Relaxed surfaces of AcLaN2 (Pna21)

Miller indices refer to the conventional cell with roughly a = 7.4 Å, b = 8.5 Å, c = 6.0 Å. A slab's termination, or an adsorbate's site, needn't be the most stable one. Unless it was free, the lattice is the bulk crystal's, which may come from another functional.

A (010) slab (8 Ac, 8 La and 16 N atoms), relaxed in r2SCAN+rVV10:
32
Lattice="5.9893 0 0 0 7.322 0 0 0 30.657" pbc="T T F"
Ac 5.946 4.226 7.929
La 2.98 6.695 8.011
N 2.331 4.54 8.233
N 5.26 6.453 8.327
N 2.466 0.543 9.985
N 5.596 3.033 10.021
La 0.004 0.538 10.071
Ac 2.973 3.048 10.086
La 0.025 4.283 12.129
N 2.455 4.237 12.238
Ac 3.01 6.693 12.166
N 5.593 6.699 12.175
N 5.463 3.146 14.191
Ac 0.02 0.682 14.296
N 2.589 0.678 14.304
La 3.027 3.097 14.282
Ac 0.02 4.343 16.361
N 2.589 4.339 16.353
La 3.027 6.758 16.375
N 5.463 6.807 16.466
N 2.455 0.576 18.419
La 0.025 0.622 18.528
Ac 3.01 3.032 18.491
N 5.593 3.038 18.482
La 0.004 4.199 20.586
Ac 2.973 6.709 20.571
N 5.596 6.694 20.636
N 2.466 4.204 20.672
N 5.26 2.792 22.33
N 2.331 0.879 22.424
La 2.98 3.034 22.646
Ac 5.946 0.565 22.728

A (100) slab (8 Ac, 8 La and 16 N atoms), relaxed in r2SCAN+rVV10:
32
Lattice="5.9893 0 0 0 8.4386 0 0 0 28.1076" pbc="T T F"
Ac 2.986 3.157 7.865
La 3.024 7.389 8.014
N 5.277 3.112 8.225
N 5.179 7.431 8.29
N 2.528 1.054 9.061
N 2.646 5.269 9.134
La 5.944 1.066 9.188
Ac 5.936 5.261 9.23
Ac 3.02 1.071 11.571
N 5.577 1.108 11.618
La 3.033 5.264 11.621
N 5.45 5.223 11.702
La 0.032 3.165 12.835
N 2.478 3.216 12.775
N 2.594 7.339 12.838
Ac 0.017 7.386 12.863
Ac 3.011 3.167 15.245
N 5.589 3.119 15.269
La 3.027 7.384 15.273
N 5.473 7.435 15.333
N 2.455 1.004 16.406
La 0.038 1.045 16.486
Ac 0.026 5.29 16.537
N 2.582 5.328 16.489
Ac 2.942 1.042 18.878
La 2.949 5.285 18.92
N 5.64 1.05 18.974
N 5.522 5.273 19.047
N 2.185 3.212 19.818
N 2.282 7.332 19.883
La 0.029 3.169 20.094
Ac 5.981 7.376 20.242

A (120) slab (12 Ac, 12 La and 24 N atoms), relaxed in r2SCAN+rVV10:
48
Lattice="5.9893 0 0 0 16.9013 0 0 0 24.4568" pbc="T T F"
Ac 0.011 2.154 7.945
Ac 0.009 6.344 7.931
La 0.036 10.538 7.956
La 0.037 14.794 7.971
N 2.194 10.493 8.24
N 2.196 14.783 8.174
N 2.301 2.195 8.311
N 2.293 6.359 8.379
N 5.633 12.665 9.037
N 5.659 0.001 9.128
N 5.524 8.469 9.071
N 5.549 4.252 9.167
La 2.965 8.465 9.225
Ac 2.96 12.652 9.161
Ac 2.955 16.898 9.213
La 2.961 4.261 9.278
La 0.047 0.015 11.605
La 0.06 4.217 11.608
Ac 0.041 8.467 11.593
Ac 0.033 12.719 11.592
N 2.49 4.222 11.668
N 2.608 8.536 11.657
N 2.603 12.706 11.689
N 2.471 16.844 11.695
N 5.598 2.113 12.768
N 5.603 6.283 12.8
La 3.055 10.602 12.849
N 5.484 10.597 12.789
N 5.465 14.876 12.762
Ac 3.028 2.1 12.865
Ac 3.036 6.352 12.864
La 3.042 14.803 12.852
La 5.96 6.354 15.232
La 5.956 10.558 15.178
Ac 5.95 14.822 15.243
Ac 5.955 2.167 15.296
N 2.555 10.567 15.289
N 2.665 14.818 15.329
N 2.638 2.154 15.42
N 2.529 6.349 15.385
N 5.287 8.459 16.078
N 5.296 12.623 16.146
N 5.189 4.326 16.217
N 5.19 0.036 16.283
La 3.032 0.024 16.486
La 3.03 4.281 16.501
Ac 3.004 8.474 16.526
Ac 3.006 12.665 16.512

A (320) slab (24 Ac, 24 La and 48 N atoms), relaxed in r2SCAN+rVV10:
96
Lattice="5.9893 0 0 0 29.246 0 0 0 26.4989" pbc="T T F"
Ac 5.948 10.485 7.949
Ac 2.963 15.197 7.922
Ac 2.973 22.421 7.94
La 5.984 3.056 7.999
La 2.985 8.024 8.045
Ac 5.96 17.726 7.994
La 0.008 24.906 8.027
La 2.992 0.638 8.061
N 5.257 0.941 8.341
N 2.261 2.764 8.278
N 2.328 10.18 8.345
N 5.348 15.462 8.282
N 2.357 17.447 8.346
N 5.348 22.75 8.257
N 2.285 24.648 8.26
N 5.258 8.264 8.368
N 5.584 4.312 9.959
N 2.474 6.78 9.96
N 5.48 11.662 10.001
N 2.495 14.016 9.979
N 5.597 26.097 10.039
Ac 2.99 4.266 10.071
La 0.01 6.773 10.057
La 3.002 11.606 10.113
La 0.013 14.082 10.082
N 5.495 18.829 10.096
N 2.619 21.316 10.088
Ac 2.996 26.124 10.09
N 2.589 28.697 10.065
Ac 5.985 28.661 10.132
La 3.01 18.846 10.15
Ac 0.002 21.35 10.167
Ac 3.023 7.955 12.13
Ac 0.027 10.373 12.14
Ac 3.032 15.256 12.138
La 3.032 0.644 12.192
Ac 0.021 3.059 12.165
N 5.597 7.855 12.211
N 2.588 10.471 12.24
N 5.606 15.239 12.199
La 0.051 17.646 12.175
N 2.494 17.72 12.225
La 3.039 22.575 12.206
N 2.493 24.942 12.247
La 0.044 24.962 12.186
N 5.473 0.584 12.298
N 2.592 3.063 12.277
N 5.475 22.597 12.289
N 2.481 6.677 14.209
N 5.586 26.211 14.222
N 2.478 28.69 14.201
La 3.038 4.312 14.312
N 5.488 4.332 14.252
La 0.045 6.699 14.293
La 3.046 11.628 14.323
N 5.488 11.553 14.274
N 2.612 14.035 14.3
N 5.582 18.803 14.259
N 2.602 21.419 14.288
Ac 3.016 26.215 14.334
La 0.037 28.63 14.307
Ac 0.037 14.017 14.361
Ac 3.022 18.901 14.359
Ac 0.029 21.319 14.369
Ac 2.996 7.924 16.332
La 0.015 10.427 16.348
Ac 2.99 0.613 16.367
N 5.584 0.576 16.434
Ac 0.001 3.15 16.409
N 5.614 7.958 16.411
N 2.5 10.444 16.403
La 3.008 15.192 16.417
La 0.007 17.668 16.386
La 3.005 22.501 16.442
Ac 5.985 25.008 16.428
N 2.602 3.177 16.46
N 5.49 15.258 16.52
N 2.485 17.612 16.497
N 5.469 22.494 16.538
N 2.589 24.962 16.54
N 2.264 21.01 18.131
N 5.28 4.626 18.238
N 2.353 6.524 18.242
N 5.352 11.827 18.153
N 2.353 13.812 18.217
N 5.322 19.094 18.153
N 5.256 26.51 18.221
N 2.263 28.333 18.158
La 5.986 28.636 18.438
La 3.002 4.368 18.472
Ac 2.965 11.548 18.504
Ac 2.954 18.789 18.55
La 5.979 21.25 18.454
La 2.99 26.218 18.5
Ac 5.968 6.852 18.559
Ac 5.958 14.076 18.577

A (210) slab (16 Ac, 16 La and 32 N atoms), relaxed in r2SCAN+rVV10 with the first 24 atoms held:
64
Lattice="5.9893 0 0 0 18.397 0 0 0 28.6262" pbc="T T F"
N 5.541 17.625 12.045
Ac 2.973 17.678 12.045
Ac 5.968 1.72 12.385
N 2.546 1.773 12.385
N 5.541 6.573 12.849
Ac 2.973 6.537 12.887
N 2.434 8.991 13.128
La 5.984 8.962 13.171
La 2.989 13.825 13.779
N 5.429 13.876 13.787
N 2.434 16.177 14.001
La 5.984 16.229 14.009
La 2.989 2.695 14.617
N 5.429 2.665 14.66
N 2.546 5.083 14.939
Ac 5.968 5.119 14.901
Ac 2.973 9.936 15.403
N 5.541 9.884 15.403
N 2.546 12.428 15.743
Ac 5.968 12.376 15.744
Ac 2.973 17.193 16.246
N 5.541 17.229 16.207
N 2.434 1.25 16.487
La 5.984 1.22 16.53
La 2.948 18.174 8.009
Ac 5.904 2.241 8.2
N 5.195 -0.001 8.298
N 2.279 1.872 8.564
Ac 2.918 6.997 8.674
N 5.314 7.21 9.023
Ac 5.912 9.496 9.012
N 2.327 9.207 9.302
Ac 2.964 14.223 9.462
N 5.294 14.41 9.764
N 2.515 16.622 9.767
La 5.926 16.707 9.848
La 2.957 3.148 10.442
N 5.442 3.202 10.378
N 2.458 5.584 10.593
La 5.953 5.629 10.663
N 5.446 10.352 11.234
La 2.958 10.387 11.252
N 2.587 12.899 11.498
Ac 5.936 12.873 11.543
La 2.956 6.058 17.135
N 5.469 6.047 17.211
N 2.449 8.477 17.412
La 5.955 8.499 17.352
La 2.962 13.268 17.982
N 5.435 13.256 18.051
Ac 5.942 15.772 18.23
N 2.55 15.724 18.312
Ac 2.921 2.216 18.731
N 5.626 2.28 18.779
N 2.298 4.621 18.846
Ac 5.955 4.711 19.176
N 5.3 9.687 19.287
N 2.237 11.621 19.524
Ac 2.913 9.358 19.614
La 5.939 11.803 19.824
N 5.201 17.1 20.152
N 2.188 0.478 20.359
La 2.94 16.746 20.408
La 5.945 0.769 20.63

A (110) slab (8 Ac, 8 La and 16 N atoms), relaxed in r2SCAN+rVV10 with the first 12 atoms held:
32
Lattice="5.9893 0 0 0 11.1723 0 0 0 25.9076" pbc="T T F"
La 2.989 6.017 11.137
N 5.429 6.068 11.129
N 2.434 1.211 11.969
La 5.984 1.196 12.019
N 5.541 9.994 12.43
Ac 2.973 9.971 12.477
Ac 5.968 5.225 13.446
N 2.546 5.276 13.43
N 5.541 2.746 13.871
Ac 2.973 2.797 13.855
Ac 5.968 9.224 14.824
N 2.546 9.201 14.872
Ac 5.91 0.503 7.932
N 2.278 0.274 8.276
Ac 2.91 9.171 8.331
N 5.296 9.517 8.632
Ac 5.958 4.498 9.279
N 2.29 4.344 9.629
La 2.918 2.035 9.79
N 5.519 2.122 9.764
N 2.458 8.384 10.576
La 5.961 8.451 10.642
La 2.968 6.757 15.288
N 5.438 6.78 15.365
La 5.919 1.99 16.129
N 2.5 1.881 16.21
N 5.188 10.916 16.412
La 2.996 10.76 16.644
N 2.222 5.622 17.228
La 5.93 5.926 17.49
N 5.254 3.77 17.598
Ac 2.911 3.514 18.001

A (210) slab (16 Ac, 16 La and 32 N atoms), relaxed in r2SCAN+rVV10 with the first 24 atoms held:
64
Lattice="5.9893 0 0 0 18.397 0 0 0 28.7703" pbc="T T F"
Ac 2.973 14.279 12.101
N 5.541 14.315 12.063
N 2.434 16.733 12.342
La 5.984 16.703 12.385
La 2.989 3.169 12.993
N 5.429 3.221 13.001
N 2.434 5.522 13.215
La 5.984 5.573 13.223
La 2.989 10.436 13.831
N 5.429 10.407 13.874
Ac 5.968 12.861 14.115
N 2.546 12.825 14.153
N 5.541 17.625 14.617
Ac 2.973 17.678 14.617
Ac 5.968 1.72 14.958
N 2.546 1.773 14.957
N 5.541 6.573 15.421
Ac 2.973 6.537 15.46
N 2.434 8.991 15.701
La 5.984 8.962 15.744
La 2.989 13.825 16.352
N 5.429 13.876 16.359
N 2.434 16.177 16.574
La 5.984 16.229 16.582
Ac 2.917 14.738 7.905
Ac 5.903 17.242 8.232
N 5.275 14.979 8.253
N 2.308 16.928 8.53
Ac 2.927 3.561 8.726
N 5.306 3.85 9.047
La 5.95 6.016 9.079
N 2.248 5.748 9.272
La 2.996 10.924 9.623
N 2.51 13.247 9.817
N 5.201 11.073 9.866
La 5.924 13.35 9.886
La 2.96 18.121 10.471
N 5.45 18.11 10.457
N 2.58 2.203 10.738
Ac 5.943 2.22 10.777
N 5.55 6.948 11.228
Ac 2.947 6.988 11.26
N 2.557 9.591 11.539
Ac 5.937 9.491 11.58
La 2.957 2.658 17.204
N 5.44 2.572 17.279
N 2.551 5.093 17.528
Ac 5.944 5.116 17.451
Ac 2.949 9.892 17.976
N 5.552 9.855 18.01
N 2.561 12.431 18.338
Ac 5.946 12.414 18.308
Ac 2.92 17.189 18.797
N 5.622 17.264 18.835
N 2.204 1.173 18.851
La 5.986 1.228 19.122
N 5.222 6.364 19.421
N 2.225 8.194 19.608
La 2.946 6.051 19.651
La 5.944 8.455 19.882
N 5.225 13.658 20.296
La 2.943 13.364 20.487
N 2.269 15.513 20.511
Ac 5.916 15.822 20.838

A (110) slab (8 Ac, 8 La and 16 N atoms), relaxed in r2SCAN+rVV10 with the first 13 atoms held:
32
Lattice="5.9893 0 0 0 11.1723 0 0 0 26.0286" pbc="T T F"
N 5.541 2.746 11.137
Ac 2.973 2.797 11.121
N 2.546 9.201 12.138
Ac 5.968 9.224 12.09
La 2.989 6.826 12.548
N 5.429 6.811 12.598
N 2.434 1.954 13.438
La 5.984 2.005 13.43
La 2.989 10.815 13.934
N 5.429 10.867 13.926
N 2.434 6.01 14.766
La 5.984 5.995 14.816
N 5.541 3.62 15.226
La 5.943 8.447 7.971
N 2.185 8.182 8.265
La 2.942 6.069 8.459
N 5.202 6.445 8.678
La 0.007 1.255 9.294
N 2.201 1.177 9.469
N 5.613 10.106 9.686
Ac 2.93 10 9.77
N 2.555 5.304 10.66
Ac 5.949 5.276 10.714
Ac 2.951 3.561 15.235
N 2.632 9.926 16.241
Ac 5.906 10.009 16.214
N 5.283 7.598 16.408
Ac 2.957 7.518 16.682
N 2.256 2.471 17.343
Ac 5.894 2.902 17.571
N 5.171 0.674 17.725
La 2.939 0.423 17.982

A (010) slab (12 Ac, 12 La and 24 N atoms), relaxed in r2SCAN+rVV10 with the first 16 atoms held:
48
Lattice="5.9893 0 0 0 7.322 0 0 0 39.0956" pbc="T T F"
N 2.546 4.323 16.339
Ac 5.968 4.303 16.387
La 2.989 6.738 16.381
N 5.429 6.766 16.425
N 2.434 0.556 18.451
La 5.984 0.584 18.495
Ac 2.973 3.019 18.489
N 5.541 2.999 18.538
N 2.434 4.217 20.645
La 5.984 4.245 20.6
Ac 2.973 6.68 20.606
N 5.541 6.66 20.558
Ac 5.968 0.642 22.709
La 2.989 3.077 22.714
N 5.429 3.105 22.67
N 2.546 0.662 22.757
Ac 5.929 4.216 7.926
La 2.961 6.685 8.006
N 2.315 4.53 8.227
N 5.243 6.444 8.318
N 2.448 0.533 9.98
N 5.579 3.025 10.022
La 5.973 0.529 10.063
Ac 2.955 3.04 10.082
La 0.001 4.27 12.134
N 2.431 4.226 12.234
Ac 2.985 6.681 12.163
N 5.568 6.686 12.161
N 5.437 3.134 14.203
N 2.562 0.661 14.307
Ac 5.979 0.662 14.282
La 2.995 3.082 14.278
N 2.562 4.322 24.788
Ac 5.979 4.323 24.814
La 2.995 6.743 24.818
N 5.437 6.795 24.893
N 2.431 0.565 26.862
Ac 2.985 3.02 26.932
N 5.568 3.025 26.934
La 0.001 0.61 26.961
La 5.973 4.19 29.033
Ac 2.955 6.701 29.013
N 2.448 4.194 29.115
N 5.579 6.686 29.074
N 5.243 2.783 30.778
N 2.315 0.869 30.868
La 2.961 3.024 31.09
Ac 5.929 0.555 31.17

A (320) slab (36 Ac, 36 La and 72 N atoms), relaxed in r2SCAN+rVV10 with the first 48 atoms held:
144
Lattice="5.9893 0 0 0 29.246 0 0 0 32.8368" pbc="T T F"
N 5.541 26.228 14.238
N 2.434 28.662 14.238
La 2.989 4.292 14.33
N 5.429 4.344 14.331
N 2.434 6.655 14.28
La 5.984 6.707 14.282
La 2.989 11.607 14.327
Ac 5.968 14.048 14.331
N 5.541 18.839 14.283
Ac 2.973 18.891 14.277
N 2.546 21.406 14.329
Ac 5.968 21.353 14.335
Ac 2.973 26.196 14.28
La 5.984 28.637 14.284
N 5.429 11.583 14.374
N 2.546 14.017 14.373
Ac 2.973 0.616 16.389
N 5.541 0.564 16.396
N 2.546 3.13 16.441
Ac 5.968 3.078 16.447
Ac 2.973 7.921 16.393
N 5.541 7.953 16.351
N 2.434 10.386 16.351
La 5.984 10.362 16.397
La 2.989 15.263 16.442
N 5.429 15.315 16.444
N 2.434 17.625 16.393
La 5.984 17.677 16.395
La 2.989 22.578 16.44
Ac 5.968 25.019 16.444
N 5.429 22.554 16.486
N 2.546 24.988 16.486
N 5.541 11.534 18.508
Ac 2.973 11.587 18.502
Ac 2.973 18.892 18.506
N 5.541 18.923 18.463
La 5.984 21.333 18.509
N 2.434 21.357 18.463
N 2.434 28.596 18.505
La 5.984 28.648 18.507
La 2.989 4.303 18.553
N 5.429 4.278 18.599
N 2.546 6.712 18.599
Ac 5.968 6.744 18.556
Ac 5.968 14.049 18.56
N 2.546 14.101 18.554
La 2.989 26.233 18.555
N 5.429 26.286 18.557
Ac 2.905 15.176 7.908
Ac 2.915 22.418 7.922
La 5.934 3.074 8.018
Ac 5.897 10.482 7.962
Ac 5.899 17.706 7.96
La 5.94 24.903 8.008
La 2.94 0.655 8.063
La 2.933 8.02 8.056
N 5.295 15.44 8.246
N 5.292 22.744 8.231
N 2.23 24.647 8.228
N 5.209 0.953 8.331
N 2.213 2.782 8.285
N 2.283 10.181 8.336
N 2.304 17.436 8.287
N 5.214 8.255 8.351
N 5.538 4.317 9.992
N 2.431 6.793 9.988
N 5.433 11.652 10.03
N 2.444 14.016 9.984
N 5.544 26.097 10.023
Ac 2.938 4.271 10.09
La 5.948 6.789 10.063
La 2.946 11.595 10.115
La 5.943 14.082 10.066
La 2.947 18.824 10.099
N 5.439 18.813 10.069
N 2.563 21.305 10.075
Ac 5.928 21.342 10.14
Ac 2.937 26.121 10.06
N 2.54 28.704 10.067
Ac 5.929 28.673 10.121
La 2.978 0.637 12.202
Ac 5.955 3.076 12.203
Ac 2.966 7.949 12.169
N 5.541 7.888 12.196
Ac 5.956 10.396 12.189
N 2.528 10.458 12.229
Ac 2.964 15.231 12.153
N 5.53 15.261 12.156
N 2.423 17.685 12.155
La 5.976 17.654 12.159
La 2.976 22.557 12.194
N 5.404 22.612 12.242
N 2.426 24.912 12.194
La 5.973 24.967 12.17
N 5.417 0.608 12.275
N 2.535 3.046 12.277
Ac 2.96 0.618 20.633
N 5.53 0.648 20.56
N 2.423 3.086 20.562
La 5.972 3.057 20.635
N 5.42 8.028 20.643
N 2.41 10.328 20.595
La 5.971 10.383 20.643
Ac 2.961 22.544 20.648
N 5.522 22.482 20.608
N 2.546 25.052 20.64
La 2.978 7.973 20.667
La 2.981 15.286 20.678
N 5.418 15.256 20.682
N 2.535 17.679 20.681
Ac 5.959 17.709 20.683
Ac 5.961 24.991 20.668
Ac 2.935 4.267 22.716
Ac 2.933 11.598 22.697
La 5.942 14.116 22.737
La 5.94 21.345 22.722
Ac 5.933 28.669 22.747
N 5.535 4.236 22.77
N 2.549 6.843 22.814
Ac 5.932 6.819 22.777
N 5.557 11.635 22.762
N 2.445 14.127 22.768
La 2.948 18.859 22.771
N 2.438 21.288 22.807
N 5.426 26.147 22.849
La 2.954 26.151 22.774
N 2.543 28.623 22.844
N 5.438 18.924 22.853
N 2.214 2.741 24.506
N 5.278 22.759 24.5
N 2.219 24.685 24.486
N 5.208 0.912 24.552
N 5.224 8.293 24.609
N 2.297 10.196 24.606
N 5.298 15.504 24.55
N 2.3 17.5 24.591
La 2.939 0.62 24.818
La 5.935 3.039 24.774
La 2.945 8.037 24.829
La 5.928 24.92 24.781
Ac 5.91 10.522 24.914
Ac 2.904 15.234 24.877
Ac 5.899 17.764 24.929
Ac 2.902 22.458 24.874

A (120) slab (20 Ac, 20 La and 40 N atoms), relaxed in r2SCAN+rVV10 with the first 32 atoms held:
80
Lattice="5.9893 0 0 0 16.9013 0 0 0 31.7682" pbc="T T F"
Ac 2.973 2.1 12.825
N 5.541 2.106 12.773
Ac 2.973 6.329 12.819
La 2.989 10.603 12.849
N 5.429 14.872 12.828
N 5.541 6.287 12.85
N 5.429 10.605 12.901
La 2.989 14.826 12.853
N 2.434 10.558 15.211
N 2.546 2.156 15.34
Ac 5.968 2.162 15.287
N 2.434 6.29 15.284
La 5.984 6.336 15.26
La 5.984 10.56 15.264
Ac 5.968 14.834 15.294
N 2.546 14.876 15.262
N 5.541 8.45 16.429
La 2.989 0.046 16.505
La 2.989 4.269 16.508
N 5.429 4.315 16.484
Ac 2.973 8.444 16.481
N 5.541 12.631 16.506
Ac 2.973 12.673 16.475
N 5.429 0.048 16.557
N 2.434 0 18.867
La 5.984 0.002 18.919
N 2.546 4.319 18.918
Ac 5.968 4.277 18.949
Ac 5.968 8.506 18.943
N 2.434 12.634 18.94
La 5.984 12.68 18.916
N 2.546 8.5 18.995
Ac 5.936 2.151 7.94
Ac 5.937 6.36 7.946
La 5.967 10.545 7.99
La 5.968 14.784 7.983
N 2.135 14.778 8.164
N 2.242 2.193 8.273
N 2.137 10.501 8.251
N 2.236 6.369 8.363
N 5.477 8.476 9.117
N 5.586 12.666 9.082
N 5.609 16.899 9.133
La 2.897 4.259 9.242
N 5.5 4.254 9.167
La 2.902 8.47 9.233
Ac 2.901 12.658 9.178
Ac 2.896 16.899 9.189
La 5.987 0.004 11.605
La 0.001 4.215 11.601
N 2.409 4.21 11.613
N 2.532 8.535 11.647
Ac 5.972 8.48 11.634
Ac 5.97 12.719 11.637
N 2.536 12.716 11.694
N 2.409 16.846 11.658
Ac 2.977 2.126 20.134
N 5.527 2.071 20.121
N 5.404 10.661 20.11
Ac 2.976 14.788 20.131
N 5.531 14.791 20.075
La 2.995 6.39 20.168
N 5.404 6.395 20.155
La 2.992 10.602 20.163
La 5.897 2.136 22.535
La 5.892 6.347 22.526
N 2.505 6.351 22.601
N 2.614 10.608 22.636
Ac 5.891 10.608 22.579
Ac 5.896 14.848 22.59
N 2.482 2.129 22.651
N 2.591 14.841 22.687
N 5.231 4.237 23.405
N 5.132 0.105 23.517
N 5.237 8.413 23.496
N 5.13 12.729 23.604
La 2.972 0.061 23.779
Ac 2.942 4.245 23.822
Ac 2.942 8.455 23.828
La 2.974 12.722 23.785

A (210) slab (24 Ac, 24 La and 48 N atoms), relaxed in r2SCAN+rVV10 with the first 32 atoms held:
96
Lattice="5.9893 0 0 0 18.397 0 0 0 35.3432" pbc="T T F"
La 2.989 2.695 14.617
N 5.429 2.665 14.66
N 2.546 5.083 14.939
Ac 5.968 5.119 14.901
Ac 2.973 9.936 15.403
N 5.541 9.884 15.403
N 2.546 12.428 15.743
Ac 5.968 12.376 15.744
Ac 2.973 17.193 16.246
N 5.541 17.229 16.207
N 2.434 1.25 16.487
La 5.984 1.22 16.53
La 2.989 6.083 17.138
N 5.429 6.135 17.146
N 2.434 8.436 17.36
La 5.984 8.487 17.368
N 5.429 13.321 18.019
La 2.989 13.35 17.976
N 2.546 15.739 18.298
Ac 5.968 15.775 18.26
N 5.541 2.142 18.762
Ac 2.973 2.195 18.762
Ac 5.968 4.634 19.102
N 2.546 4.687 19.102
Ac 2.973 9.451 19.604
N 5.541 9.487 19.566
N 2.434 11.905 19.845
La 5.984 11.876 19.888
La 2.989 16.739 20.496
N 5.429 16.79 20.504
N 2.434 0.694 20.718
La 5.984 0.746 20.726
La 2.931 18.168 8.023
Ac 5.886 2.239 8.205
N 5.173 18.394 8.343
N 2.255 1.864 8.583
Ac 2.9 6.98 8.676
N 5.292 7.198 9.036
Ac 5.893 9.484 9.002
N 2.305 9.188 9.305
Ac 2.952 14.218 9.44
N 5.277 14.421 9.774
N 2.484 16.61 9.764
La 5.915 16.707 9.884
N 5.418 3.21 10.37
La 2.939 3.141 10.459
N 2.436 5.576 10.596
La 5.934 5.625 10.678
La 2.94 10.386 11.246
N 5.423 10.353 11.212
N 2.566 12.893 11.463
Ac 5.921 12.868 11.54
Ac 2.97 17.656 12.044
N 5.537 17.628 12.119
Ac 5.956 1.711 12.37
N 2.537 1.76 12.413
Ac 2.959 6.558 12.877
N 5.527 6.578 12.881
N 2.419 9.005 13.146
La 5.97 8.961 13.152
La 2.983 13.822 13.746
N 5.401 13.855 13.796
N 2.449 16.166 13.997
La 5.98 16.21 14.029
La 2.982 5.615 21.32
N 5.438 5.571 21.388
N 2.526 8 21.633
Ac 5.962 8.021 21.641
Ac 2.959 12.845 22.146
N 5.524 12.776 22.108
N 2.541 15.337 22.437
Ac 5.957 15.264 22.456
N 5.534 1.767 22.904
Ac 2.958 1.719 22.969
N 2.412 4.167 23.162
La 5.975 4.159 23.264
La 2.944 8.964 23.849
N 5.449 8.954 23.949
N 2.431 11.374 24.147
La 5.94 11.401 24.071
La 2.947 16.183 24.681
N 5.419 16.169 24.753
Ac 5.927 0.293 24.926
N 2.528 0.237 25.027
Ac 2.91 5.132 25.431
N 5.601 5.212 25.52
N 2.285 7.529 25.562
Ac 5.945 7.635 25.918
N 5.282 12.604 25.997
N 2.218 14.533 26.218
Ac 2.898 12.272 26.337
La 5.924 14.721 26.528
N 5.184 1.621 26.847
La 2.927 1.264 27.115
N 2.175 3.395 27.056
La 5.932 3.684 27.346

A (100) slab (12 Ac, 12 La and 24 N atoms), relaxed in r2SCAN+rVV10 with the first 16 atoms held:
48
Lattice="5.9893 0 0 0 8.4386 0 0 0 35.4295" pbc="T T F"
N 5.541 3.12 15.222
Ac 2.973 3.168 15.243
La 2.989 7.381 15.3
N 5.429 7.426 15.328
N 2.434 1.013 16.44
La 5.984 1.057 16.468
N 2.546 5.319 16.547
Ac 5.968 5.27 16.526
Ac 2.973 1.051 18.904
N 5.541 1.1 18.883
N 5.429 5.232 18.989
La 2.989 5.276 18.961
N 2.434 3.206 20.101
La 5.984 3.162 20.129
N 2.546 7.339 20.208
Ac 5.968 7.387 20.187
Ac 2.953 3.154 7.869
La 2.989 7.387 8.01
N 5.244 3.11 8.223
N 5.146 7.429 8.279
N 2.497 1.05 9.065
N 2.615 5.27 9.135
La 5.909 1.061 9.183
Ac 5.902 5.262 9.222
Ac 2.985 1.062 11.576
N 5.54 1.097 11.61
La 2.998 5.267 11.623
N 5.413 5.23 11.69
N 2.449 3.214 12.776
La 5.983 3.164 12.811
N 2.562 7.334 12.864
Ac 5.967 7.382 12.866
N 5.556 3.115 22.566
Ac 2.973 3.163 22.563
La 2.989 7.383 22.618
N 5.444 7.433 22.654
N 2.418 1.01 23.739
La 0.004 1.048 23.806
N 2.545 5.317 23.82
Ac 5.98 5.281 23.854
Ac 2.907 1.043 26.208
La 2.914 5.28 26.246
N 5.609 1.051 26.295
N 5.491 5.269 26.365
N 2.151 3.21 27.151
N 2.249 7.329 27.207
La 5.984 3.167 27.42
Ac 5.947 7.374 27.561

A (110) slab (12 Ac, 12 La and 24 N atoms), relaxed in r2SCAN+rVV10 with the first 24 atoms held:
48
Lattice="5.9893 0 0 0 11.1723 0 0 0 31.4379" pbc="T T F"
N 2.434 1.211 11.969
La 5.984 1.196 12.019
N 5.541 9.994 12.43
Ac 2.973 9.971 12.477
Ac 5.968 5.225 13.446
N 2.546 5.276 13.43
N 5.541 2.746 13.871
Ac 2.973 2.797 13.855
Ac 5.968 9.224 14.824
N 2.546 9.201 14.872
La 2.989 6.826 15.282
N 5.429 6.811 15.332
N 2.434 1.954 16.172
La 5.984 2.005 16.164
La 2.989 10.815 16.668
N 5.429 10.867 16.66
N 2.434 6.01 17.5
La 5.984 5.995 17.55
Ac 2.973 3.597 18.008
N 5.541 3.62 17.96
Ac 5.968 10.024 18.977
N 2.546 10.074 18.961
N 5.541 7.545 19.401
Ac 2.973 7.595 19.385
Ac 5.908 0.437 7.941
N 2.281 0.219 8.282
Ac 2.905 9.116 8.346
N 5.301 9.446 8.652
Ac 5.949 4.442 9.226
N 2.29 4.311 9.606
La 2.917 2.002 9.781
N 5.514 2.065 9.75
N 2.441 8.353 10.597
La 5.95 8.399 10.658
La 2.95 5.974 11.128
N 5.455 5.952 11.06
N 2.56 2.898 20.443
Ac 5.936 2.863 20.358
La 2.957 0.41 20.81
N 5.419 0.413 20.887
N 2.499 6.715 21.747
La 5.919 6.804 21.664
N 5.193 4.558 21.95
La 2.991 4.418 22.203
N 2.223 10.458 22.747
La 5.923 10.748 23.015
N 5.257 8.594 23.131
Ac 2.909 8.348 23.528
